Relaxed structures: amorphous Mo60Nb40

A learned potential made each cell by melting and quenching, and DFT then relaxed it at 0 K.

A cell of the glass, with its volume free (Mo60Nb40), relaxed in r2SCAN:
100
Lattice="11.948 0 0 0 11.948 0 0 0 11.948" pbc="T T T"
Mo 4.554 8.486 0.022
Nb 2.158 10.166 0.101
Mo 7.044 10.285 0.176
Nb 5.786 1.136 0.315
Mo 3.066 1.286 0.474
Mo 7.333 3.533 0.537
Nb 7.197 7.311 0.604
Mo 2.277 4.194 0.757
Mo 1.705 7.144 0.879
Nb 0.414 0.321 1.045
Nb 9.231 5.364 1.008
Nb 10.118 2.646 1.121
Mo 4.489 6.192 1.154
Mo 10.53 7.437 1.378
Nb 4.376 10.691 1.541
Nb 9.718 11.727 1.723
Nb 0.028 9.582 1.8
Mo 11.85 4.755 2.13
Mo 8.734 9.318 2.146
Mo 4.513 3.626 2.205
Mo 6.662 5.146 2.458
Nb 6.82 11.187 2.583
Nb 7.694 1.878 2.653
Mo 2.943 8.419 2.67
Mo 5.855 8.502 2.682
Mo 4.573 1.163 2.92
Nb 1.723 2.413 2.864
Mo 2.494 5.436 2.96
Mo 2.254 11.354 2.966
Mo 8.917 4.036 3.433
Mo 0.507 7.234 3.399
Mo 8.009 7.217 3.533
Nb 10.738 2.134 3.716
Mo 4.957 6.193 3.984
Mo 10.384 8.98 4.017
Nb 11.899 11.66 4.006
Mo 10.226 6.087 4.11
Nb 4.218 10.084 4.442
Mo 9.088 11.698 4.368
Nb 6.093 3.35 4.579
Mo 0.659 4.665 4.668
Mo 1.129 9.293 4.799
Nb 6.313 0.426 4.931
Nb 3.33 3.639 4.971
Mo 7.506 9.771 4.966
Mo 3.603 0.997 5.211
Nb 2.662 6.864 5.312
Mo 7.674 5.447 5.504
Mo 8.41 2.392 5.557
Mo 0.979 2.16 5.706
Nb 5.734 8.01 5.878
Mo 9.033 7.481 6.173
Mo 10.711 1.131 6.27
Nb 10.593 4.174 6.319
Mo 11.793 7.06 6.261
Mo 1.621 11.311 6.254
Mo 5.005 5.169 6.458
Nb 10.526 10.099 6.481
Mo 3.095 9.064 6.886
Nb 8.106 0.031 6.96
Nb 5.611 2.119 7.185
Mo 1.887 4.605 7.161
Nb 4.963 11.153 7.265
Mo 7.534 3.906 7.616
Nb 7.585 9.418 7.598
Nb 2.64 1.715 7.681
Mo 3.519 6.633 7.943
Mo 0.663 8.847 7.862
Nb 6.789 6.657 8.112
Mo 9.492 5.517 8.209
Mo 11.729 11.881 8.229
Nb 9.14 1.842 8.598
Nb 11.854 2.862 8.641
Nb 0.275 5.937 8.72
Mo 4.728 4.259 8.811
Nb 10.175 8.332 8.756
Mo 5.008 8.931 8.75
Mo 2.521 10.905 8.78
Mo 9.192 10.914 9.347
Mo 6.69 11.775 9.44
Mo 4.365 1.377 9.664
Nb 2.519 8.363 9.845
Mo 6.828 2.501 9.859
Nb 2.271 3.408 9.996
Nb 7.263 8.612 10.21
Mo 1.58 0.742 10.287
Mo 4.981 6.636 10.297
Mo 0.094 10.337 10.345
Nb 9.579 3.628 10.425
Nb 7.227 5.187 10.43
Mo 2.548 5.895 10.647
Mo 9.535 6.724 10.637
Nb 4.458 10.836 10.653
Mo 10.647 0.81 10.761
Mo 0.033 7.901 10.91
Nb 4.761 3.797 11.416
Nb 11.832 5.227 11.407
Mo 8.293 0.918 11.549
Mo 9.668 9.662 11.516
Mo 0.38 2.623 11.779

A cell of the glass, with its volume free (Mo60Nb40), relaxed in r2SCAN:
100
Lattice="11.947 0 0 0 11.947 0 0 0 11.947" pbc="T T T"
Mo 3.776 5.287 0.071
Mo 4.183 11.934 0.133
Mo 6.523 3.977 0.277
Nb 8.357 6.055 0.306
Mo 1.736 0.69 0.708
Mo 9.862 8.363 0.771
Mo 8.936 10.986 1.245
Mo 11.132 6.121 1.257
Nb 6.297 1.514 1.43
Nb 11.656 10.487 1.386
Mo 1.678 3.176 1.496
Nb 8.834 3.419 1.612
Mo 0.973 8.117 1.63
Mo 7.29 8.508 1.752
Nb 2.754 10.14 1.885
Nb 4.4 7.688 2.018
Mo 10.886 1.633 2.063
Nb 2.09 5.803 2.201
Nb 5.738 10.776 2.252
Nb 4.386 4.024 2.377
Mo 6.409 6.001 2.422
Nb 3.704 1.249 2.776
Nb 9.007 5.888 2.926
Mo 8.317 0.879 3.046
Nb 11.589 4.205 3.014
Mo 1.152 0.313 3.226
Nb 10.061 8.685 3.281
Mo 6.738 3.347 3.415
Mo 0.579 9.677 3.947
Mo 7.931 10.218 3.909
Nb 2.618 7.799 4.214
Nb 10.43 11.818 4.343
Nb 9.553 3.147 4.439
Nb 0.171 6.787 4.447
Mo 5.286 9.05 4.425
Nb 5.806 0.351 4.545
Nb 2.387 4.086 4.538
Nb 4.676 5.959 4.535
Mo 0.435 2.219 4.616
Nb 7.511 7.639 4.58
Nb 3.197 10.661 4.637
Mo 9.807 6.029 5.258
Mo 4.945 3.065 5.396
Mo 7.217 4.961 5.391
Mo 2.996 1.401 5.487
Mo 7.697 2.296 5.85
Nb 10.342 9.025 5.94
Mo 11.748 4.372 6.022
Mo 0.555 11.625 5.98
Mo 7.969 11.728 6.07
Mo 1.292 8.819 6.357
Nb 1.986 5.88 6.724
Mo 10.623 1.94 6.753
Mo 3.745 8.125 6.78
Mo 7.642 9.292 6.759
Mo 5.325 10.349 6.812
Mo 5.962 6.979 6.953
Mo 4.398 4.94 7.201
Mo 5.812 1.046 7.321
Nb 2.788 11.428 7.338
Mo 8.498 6.79 7.385
Nb 1.309 2.448 7.471
Mo 11.215 6.863 7.537
Nb 9.332 4.288 7.581
Nb 10.053 11.367 7.584
Mo 6.547 3.761 7.877
Mo 8.344 1.592 8.449
Nb 3.863 2.472 8.375
Mo 0.169 9.624 8.43
Mo 0.29 0.198 8.843
Mo 11.763 4.626 8.816
Mo 1.4 7.318 8.95
Mo 9.435 8.72 8.864
Mo 3.164 9.427 9.004
Nb 7.476 11.125 9.011
Mo 6.181 8.854 9.168
Nb 4.28 6.967 9.365
Mo 10.673 2.089 9.474
Nb 2.456 4.804 9.52
Mo 4.804 11.443 9.494
Mo 7.266 6.291 9.553
Mo 2.521 0.627 9.904
Mo 5.298 4.484 9.974
Nb 6.161 1.76 10.213
Mo 10.04 6.059 10.237
Nb 8.423 3.801 10.268
Nb 10.124 10.714 10.491
Mo 1.151 2.708 10.555
Nb 11.587 8.089 10.813
Mo 7.97 8.725 11.068
Nb 1.565 10.145 11.082
Mo 0.878 5.541 11.484
Mo 11.413 0.715 11.618
Mo 2.65 7.603 11.556
Nb 4.773 9.355 11.609
Mo 6.856 11.064 11.645
Nb 8.705 1.338 11.653
Nb 3.827 2.602 11.733
Mo 5.84 6.993 11.664
Mo 10.91 3.68 11.842

A cell of the glass, with its volume free (Mo60Nb40), relaxed in r2SCAN:
100
Lattice="11.9573 0 0 0 11.9573 0 0 0 11.9573" pbc="T T T"
Nb 4.523 1.764 0.082
Mo 4.558 6.598 0.159
Nb 1.022 11.017 0.204
Nb 8.441 4.115 0.392
Nb 1.775 1.766 0.562
Nb 11.884 8.108 0.647
Mo 5.771 4.34 0.67
Mo 11.04 3.142 0.859
Mo 9.324 8.312 0.974
Nb 3.047 4.203 1.125
Nb 4.043 11.156 1.271
Mo 6.764 1.822 1.42
Nb 6.684 8.796 1.398
Mo 0.421 5.114 1.588
Nb 8.304 11.23 1.621
Mo 11.128 0.614 1.656
Mo 9.783 5.912 1.933
Mo 2.124 6.895 1.949
Mo 4.141 8.717 2.107
Mo 7.12 6.235 2.368
Mo 9.281 2.05 2.532
Mo 1.721 9.333 2.576
Mo 4.536 6.157 2.706
Nb 11.04 10.114 2.663
Nb 1.557 11.813 2.866
Mo 3.97 1.247 3.022
Mo 4.931 3.6 3.068
Mo 7.805 3.962 3.126
Nb 1.319 2.595 3.173
Mo 6.019 10.921 3.159
Nb 8.392 8.649 3.446
Nb 11.548 7.3 3.48
Nb 10.908 4.231 3.963
Nb 2.044 5.027 4.021
Nb 6.667 1.34 4.09
Nb 9.059 11.566 4.173
Nb 5.547 8.242 4.328
Mo 3.72 10.42 4.455
Nb 11.458 0.913 4.723
Mo 9.031 5.83 4.803
Nb 2.699 7.631 4.837
Mo 2.309 0.616 5.231
Mo 3.714 2.959 5.233
Mo 4.929 5.525 5.178
Nb 0.859 9.932 5.334
Mo 9.299 2.436 5.361
Nb 10.014 8.862 5.426
Mo 7.086 10.454 5.503
Nb 6.843 3.548 5.556
Mo 0.623 3.054 5.896
Mo 7.344 7.585 5.928
Nb 11.87 6.453 5.999
Nb 4.911 0.567 6.117
Mo 10.021 11.354 6.628
Nb 2.346 5.088 6.661
Nb 7.552 0.745 6.848
Mo 5.169 9.292 6.806
Mo 9.956 4.343 7.062
Mo 4.543 6.852 7.243
Mo 7.077 5.461 7.323
Nb 0.707 0.394 7.493
Nb 9.324 7.012 7.493
Mo 1.979 8.004 7.487
Mo 2.902 2.086 7.59
Mo 11.381 8.852 7.616
Nb 3.126 10.898 7.59
Nb 4.908 3.765 7.742
Mo 10.428 1.733 7.766
Mo 8.369 9.697 7.821
Mo 7.862 3.091 8.223
Mo 0.686 3.291 8.42
Nb 11.692 5.912 8.815
Mo 6.896 7.877 8.846
Mo 6.026 10.706 8.759
Mo 2.693 5.5 9.04
Mo 5.312 1.234 9.111
Mo 10.658 10.826 9.119
Mo 3.71 8.26 9.34
Nb 8.461 0.561 9.399
Mo 1.339 10.63 9.538
Mo 8.719 5.371 9.622
Mo 2.244 1.333 9.948
Nb 5.636 5.695 9.854
Mo 0.659 8.212 9.914
Mo 10.089 3.239 10.025
Mo 9.806 8.08 10.067
Mo 3.693 3.595 10.344
Mo 11.455 1.153 10.488
Mo 6.847 2.787 10.537
Nb 3.754 11.169 10.479
Mo 8.144 9.866 10.768
Mo 0.731 3.762 10.864
Nb 5.433 8.949 11.024
Nb 1.871 6.173 11.295
Mo 10.696 5.871 11.352
Nb 7.579 6.851 11.53
Nb 6.472 11.741 11.456
Mo 10.44 10.561 11.65
Mo 9.058 1.299 11.811
Mo 2.664 8.81 11.8

A cell of the glass, with its volume free (Mo60Nb40), relaxed in r2SCAN:
100
Lattice="11.9485 0 0 0 11.9485 0 0 0 11.9485" pbc="T T T"
Mo 11.83 2.497 0.088
Mo 0.896 7.332 0.088
Mo 9.539 11.269 0.054
Nb 6.371 10.297 0.213
Nb 4.681 0.902 0.477
Mo 5.653 5.702 0.797
Mo 11.88 11.801 0.972
Mo 7.172 1.03 1.188
Nb 3.072 5.882 1.427
Mo 10.177 6.882 1.507
Mo 11.617 9.101 1.509
Mo 3.802 10.627 1.463
Mo 0.701 4.386 1.551
Mo 2.242 1.558 1.755
Nb 8.434 9.534 1.827
Nb 10.041 4.097 1.947
Nb 4.807 3.082 1.964
Nb 9.473 1.197 2.117
Mo 7.471 3.692 2.104
Mo 5.397 8.087 2.137
Mo 2.47 8.45 2.121
Nb 7.603 6.549 2.795
Mo 5.957 11.121 2.786
Mo 11.846 1.87 2.905
Mo 1.642 11.019 2.888
Nb 0.442 6.422 3.19
Mo 5.176 5.196 3.427
Nb 11.043 10.945 3.441
Nb 2.387 3.929 3.564
Mo 3.756 0.661 3.683
Nb 9.99 8.149 3.759
Mo 6.609 1.912 3.877
Mo 3.203 6.941 3.976
Mo 8.395 11.547 4.092
Mo 9.212 2.714 4.226
Mo 9.545 5.473 4.185
Nb 7.199 9.188 4.367
Nb 4.038 9.683 4.405
Nb 0.927 8.738 4.559
Mo 1.475 1.431 4.799
Mo 4.305 2.798 4.948
Nb 11.675 3.835 4.853
Mo 7.062 4.442 5.069
Mo 5.676 7.135 5.153
Nb 5.723 11.812 5.49
Nb 10.386 0.765 5.603
Mo 1.356 5.969 5.746
Nb 10.433 9.663 5.775
Mo 1.295 11.027 5.982
Mo 4.195 5.26 6.079
Mo 8.252 7.107 6.082
Mo 10.864 6.656 6.217
Mo 7.811 1.564 6.272
Mo 3.062 8.086 6.424
Mo 2.234 3.519 6.606
Mo 5.85 9.211 6.695
Nb 9.262 3.915 6.752
Nb 3.146 1.089 6.938
Mo 5.712 2.773 6.991
Nb 8.185 10.613 6.964
Nb 0.082 1.761 7.425
Mo 6.694 5.393 7.43
Mo 0.835 8.933 7.548
Mo 11.78 4.599 7.734
Nb 3.717 10.42 7.664
Mo 10.984 11.138 7.895
Mo 6.231 0.08 8.165
Nb 2.27 5.866 8.229
Nb 10.043 8.548 8.229
Nb 4.709 7.178 8.291
Nb 9.161 1.211 8.431
Mo 7.562 8.001 8.655
Mo 4.431 4.1 8.839
Mo 1.634 11.483 8.904
Nb 9.059 5.802 8.973
Nb 7.299 3.146 9.199
Nb 11.863 6.899 9.282
Nb 1.542 2.757 9.408
Nb 4.306 1.574 9.497
Mo 10.376 3.46 9.601
Nb 2.568 8.526 9.624
Mo 5.874 9.488 9.585
Nb 8.637 10.482 9.784
Mo 6.286 5.969 10.035
Nb 11.133 0.715 10.22
Nb 11.814 9.788 10.385
Mo 4.165 11.023 10.417
Mo 6.915 0.587 10.529
Mo 1.247 5.08 10.738
Mo 3.766 5.774 10.682
Nb 9.837 7.974 11.081
Nb 1.997 0.637 11.251
Mo 5.936 3.304 11.434
Mo 8.883 2.476 11.528
Mo 10.803 5.212 11.457
Mo 4.279 8.225 11.658
Nb 8.219 5.184 11.754
Mo 7.356 7.828 11.77
Mo 2.951 3.41 11.92
Mo 1.896 9.964 11.931

A cell of the glass, with its volume free (Mo60Nb40), relaxed in r2SCAN:
100
Lattice="11.9458 0 0 0 11.9458 0 0 0 11.9458" pbc="T T T"
Nb 3.537 0.458 0.009
Nb 11.322 2.363 0.219
Nb 6.826 5.41 0.337
Mo 5.588 10.016 0.303
Mo 2.054 3.011 0.46
Mo 1.002 11.721 0.499
Mo 9.677 4.75 0.895
Nb 10.532 9.501 0.9
Nb 4.594 2.979 1.002
Mo 11.718 6.791 1.204
Mo 2.617 5.648 1.37
Mo 9.111 7.209 1.524
Mo 10.365 0.196 1.607
Mo 7.186 3.059 1.597
Mo 1.283 8.814 1.592
Mo 6.524 7.719 1.883
Mo 0.246 4.353 2.036
Mo 7.83 10.056 1.992
Nb 5.646 0.218 2.116
Mo 3.697 7.965 2.102
Mo 3.281 10.683 2.086
Mo 5.097 5.303 2.339
Mo 8.141 0.899 2.402
Mo 0.419 1.871 2.712
Nb 2.943 1.263 2.825
Mo 9.902 2.916 2.857
Nb 0.44 11.114 3.023
Mo 7.622 5.251 3.151
Nb 2.835 4.048 3.446
Nb 5.538 9.66 3.632
Mo 5.535 2.47 3.667
Nb 10.262 5.634 3.667
Mo 11.361 8.363 3.729
Nb 1.144 6.446 3.806
Mo 9.639 10.471 3.909
Nb 8.426 8.045 4.107
Nb 2.374 9.451 4.336
Mo 5.94 7.156 4.401
Mo 3.572 6.689 4.567
Mo 10.315 1.007 4.666
Mo 7.962 3.14 4.687
Nb 7.352 11.838 4.689
Nb 0.48 3.464 5.047
Nb 4.388 11.743 4.96
Mo 1.465 0.792 5.236
Mo 5.496 4.556 5.224
Nb 3.514 2.598 5.604
Nb 11.819 10.486 5.576
Mo 8.175 6.025 5.901
Mo 11.418 6.066 6.018
Mo 10.007 3.618 6.165
Mo 6.076 2.011 6.283
Mo 1.379 8.038 6.4
Nb 4.145 8.867 6.445
Nb 7.036 8.888 6.405
Nb 2.348 5.287 6.544
Nb 10.191 8.276 6.534
Mo 8.588 1.474 6.834
Nb 9.217 10.789 6.769
Mo 2.142 11.017 6.882
Mo 5.562 6.366 7.013
Mo 6.426 11.346 7.22
Nb 11.449 1.015 7.363
Mo 4.025 0.734 7.577
Mo 1.977 2.337 7.678
Nb 7.543 4.188 7.654
Mo 0.028 4.049 7.883
Mo 4.613 3.887 8.112
Mo 10.036 5.739 8.212
Mo 11.781 10.028 8.174
Mo 8.035 7.317 8.449
Mo 0.352 7.07 8.608
Mo 3.49 6.613 8.695
Mo 6.512 1.492 8.87
Nb 2.468 9.066 8.941
Nb 5.449 8.577 9.091
Nb 8.971 0.233 9.248
Nb 9.873 2.858 9.161
Nb 2.013 4.571 9.513
Mo 7.149 10.351 9.516
Nb 6.094 6.004 9.634
Nb 9.732 9.246 9.563
Mo 4.62 11.155 9.62
Nb 1.792 11.636 9.589
Nb 0.781 2.123 9.967
Nb 3.88 2.175 9.97
Mo 8.647 5.209 10.311
Mo 6.478 3.409 10.479
Mo 11.114 11.749 10.674
Mo 11.512 4.768 10.814
Mo 10.471 7.104 10.798
Mo 0.397 9.25 10.838
Mo 4.07 4.845 11.065
Nb 1.765 6.926 11.112
Mo 6.237 0.85 11.431
Mo 7.813 8.184 11.353
Mo 3.025 9.653 11.505
Nb 8.74 2.371 11.656
Nb 4.713 7.429 11.674
Nb 8.458 11.184 11.763
